Relaxed structures from a DFT study of one Bi atom on free-standing monolayer 1H-MoSe2 with a vacancy of one Mo and all its six Se neighbours

They can include metastable forms and reference structures, such as a clean host or a free molecule. Learned potentials proposed many of the starting structures, and made any amorphous part.

A slab (BiMo26Se48, net moment 1 μB), relaxed in r2SCAN+rVV10:
75
Lattice="14.8664 8.5831 0 -14.8664 8.5831 0 0 0 17" pbc="T T F"
Se 10.067 7.65 6.848
Se -3.208 13.477 6.848
Se 3.088 1.784 6.856
Se -1.604 4.619 6.853
Se 1.594 4.617 6.853
Se -4.923 4.713 6.858
Se 4.922 4.721 6.853
Se 8.275 4.778 6.852
Se -6.641 7.633 6.858
Se -3.293 7.603 6.857
Se -0.003 7.605 6.853
Se 3.289 7.599 6.858
Se 6.641 7.634 6.857
Se -10.071 7.656 6.853
Se 11.813 10.339 6.854
Se -8.317 10.486 6.853
Se -4.936 10.519 6.857
Se -1.625 10.55 6.855
Se 1.619 10.547 6.858
Se 4.937 10.514 6.857
Se 8.323 10.486 6.855
Se 6.584 13.362 6.853
Se 3.197 13.469 6.853
Se -0.007 13.645 6.854
Mo -1.404 2.733 8.5
Mo 1.419 2.728 8.499
Mo 4.862 2.808 8.5
Mo -6.605 5.705 8.5
Mo -3.266 5.656 8.5
Mo -0.004 5.654 8.5
Mo 3.263 5.653 8.5
Mo 6.602 5.707 8.5
Mo 9.962 5.752 8.5
Mo -11.794 8.449 8.499
Mo 11.804 8.405 8.5
Mo -8.34 8.583 8.5
Mo -4.957 8.585 8.5
Mo -1.642 8.597 8.5
Mo 1.638 8.594 8.5
Mo 4.955 8.582 8.5
Mo 8.34 8.583 8.5
Bi 14.844 8.57 8.5
Mo -6.624 11.448 8.5
Mo 6.623 11.447 8.5
Mo 10.017 11.378 8.5
Mo -3.264 11.516 8.5
Mo 3.264 11.511 8.5
Mo -0.005 11.57 8.5
Mo 4.894 14.337 8.5
Mo -1.686 14.604 8.5
Mo 1.664 14.585 8.5
Se 3.087 1.783 10.143
Se -1.604 4.618 10.147
Se 1.594 4.616 10.147
Se -4.923 4.713 10.143
Se 4.922 4.721 10.147
Se 8.275 4.778 10.148
Se -6.642 7.633 10.142
Se -3.293 7.602 10.143
Se -0.003 7.605 10.148
Se 3.289 7.599 10.142
Se 6.641 7.634 10.143
Se -10.072 7.657 10.147
Se 11.813 10.339 10.145
Se -8.318 10.486 10.147
Se -4.936 10.518 10.143
Se -1.625 10.55 10.145
Se 1.619 10.547 10.143
Se 4.936 10.514 10.143
Se 8.323 10.486 10.145
Se 6.584 13.362 10.148
Se 3.196 13.469 10.147
Se -0.007 13.646 10.145
Se 10.067 7.651 10.152
Se -3.208 13.477 10.152

A slab (BiMo26Se48, net moment 1 μB), relaxed in r2SCAN+rVV10:
75
Lattice="14.8664 8.5831 0 -14.8664 8.5831 0 0 0 17" pbc="T T F"
Se -1.601 4.622 6.85
Se 10.063 7.657 6.849
Se -3.046 1.758 6.852
Se 3.069 1.775 6.857
Se 1.587 4.613 6.851
Se -4.921 4.713 6.856
Se 4.919 4.718 6.853
Se -8.279 4.78 6.852
Se 8.276 4.782 6.852
Se -6.636 7.634 6.857
Se -3.291 7.602 6.857
Se -0.003 7.607 6.852
Se 3.287 7.595 6.858
Se 6.637 7.632 6.857
Se -10.062 7.659 6.853
Se -8.32 10.489 6.857
Se -4.934 10.522 6.858
Se -1.627 10.548 6.853
Se 1.622 10.544 6.857
Se 4.937 10.512 6.857
Se 8.324 10.487 6.857
Se -3.203 13.485 6.851
Se 3.202 13.467 6.853
Se -0.003 13.621 6.856
Bi -0.057 0.033 8.5
Mo -1.39 2.738 8.5
Mo 1.39 2.727 8.5
Mo -4.846 2.798 8.5
Mo 4.853 2.808 8.5
Mo 3.26 5.648 8.5
Mo -6.602 5.706 8.5
Mo -3.265 5.655 8.5
Mo -0.005 5.656 8.5
Mo 6.6 5.706 8.5
Mo -9.969 5.755 8.5
Mo 9.964 5.758 8.5
Mo -11.783 8.445 8.5
Mo 11.8 8.415 8.5
Mo -8.334 8.583 8.5
Mo -4.954 8.587 8.5
Mo -1.642 8.597 8.5
Mo 1.638 8.593 8.5
Mo 4.953 8.58 8.5
Mo 8.336 8.583 8.5
Mo 6.623 11.447 8.5
Mo -6.623 11.451 8.5
Mo -3.261 11.519 8.5
Mo 3.266 11.508 8.5
Mo -0.005 11.561 8.5
Mo -1.669 14.601 8.5
Mo 1.66 14.566 8.5
Se -3.046 1.758 10.148
Se 3.069 1.775 10.143
Se 1.587 4.614 10.149
Se -4.921 4.713 10.143
Se 4.918 4.718 10.147
Se -8.279 4.78 10.148
Se 8.276 4.782 10.148
Se -6.636 7.634 10.142
Se -3.291 7.602 10.143
Se -0.003 7.607 10.148
Se 3.287 7.595 10.142
Se 6.637 7.632 10.143
Se -10.062 7.659 10.147
Se -8.32 10.489 10.143
Se -4.934 10.522 10.142
Se -1.627 10.548 10.147
Se 1.622 10.544 10.143
Se 4.937 10.512 10.142
Se 8.324 10.487 10.143
Se -3.203 13.485 10.149
Se 3.202 13.467 10.146
Se -0.003 13.621 10.143
Se -1.601 4.622 10.15
Se 10.063 7.657 10.151
